Relaxed point defects in HfTaC2 (R-3m)

Each is one defect in a periodic cell, named by the atoms that it adds and removes. Nearby atoms may have rearranged, and its site needn't be the most stable one. Unless it was free, the lattice is the bulk crystal's, which may come from another functional.

Au in place of one C atom (AuC29Hf15Ta15), relaxed in r2SCAN:
60
Lattice="-4.8129 8.3361 0 8.0215 -0.9262 -5.2597 -8.0215 -0.9262 -5.2597" pbc="T T T"
Hf -4.809 6.484 -10.48
C -1.603 -0.916 -9.154
C 1.615 -0.919 -9.155
C -3.203 1.857 -9.154
C -4.812 4.623 -9.159
Ta 0.002 0.254 -8.021
Ta -6.636 5.423 -8.021
Ta -2.982 5.44 -8.019
Ta -3.191 -0.007 -7.891
Ta 3.2 -0.006 -7.886
Ta -4.809 2.81 -7.889
Ta -1.612 2.774 -7.884
Ta 0.037 5.548 -7.86
Ta 1.618 2.817 -7.849
C -4.804 0.933 -6.627
C -1.592 0.939 -6.62
C 1.607 0.938 -6.612
C -6.416 3.703 -6.639
C -3.206 3.701 -6.631
C 0.007 3.708 -6.617
C -8.017 6.487 -6.633
Au -4.812 6.482 -6.65
C -1.601 6.477 -6.62
Hf -4.82 -0.918 -5.297
Hf 4.829 -0.914 -5.299
Hf -6.413 1.839 -5.304
Hf 0.006 1.846 -5.264
Hf -3.198 1.857 -5.27
Hf 3.22 1.878 -5.255
Hf -8.004 4.643 -5.274
Hf -1.612 4.628 -5.266
Hf 1.609 4.611 -5.275
Hf -1.74 -0.837 -5.097
Hf 1.75 -0.834 -5.099
Hf -4.804 4.469 -5.09
C -3.238 0.024 -3.866
C 0.005 0.01 -3.877
C 3.245 0.028 -3.868
C -4.806 2.741 -3.862
C -8.012 2.829 -3.945
C -1.607 2.772 -3.892
C 1.607 2.777 -3.892
C -9.574 5.538 -3.947
C -0.047 5.526 -3.943
C -6.406 5.562 -3.886
C -3.21 5.552 -3.883
Ta -1.574 0.953 -2.608
Ta 1.597 0.952 -2.611
Ta -3.184 3.701 -2.599
Ta -0.011 3.667 -2.638
Ta -4.815 6.491 -2.619
Ta -1.637 6.464 -2.602
C -3.206 1.858 -1.356
C 0.001 1.852 -1.357
C -4.806 4.634 -1.353
C -1.605 4.629 -1.363
C -6.407 7.413 -1.356
C -3.209 7.413 -1.358
Hf -1.615 2.788 -0.036
Hf -3.216 5.543 -0.022
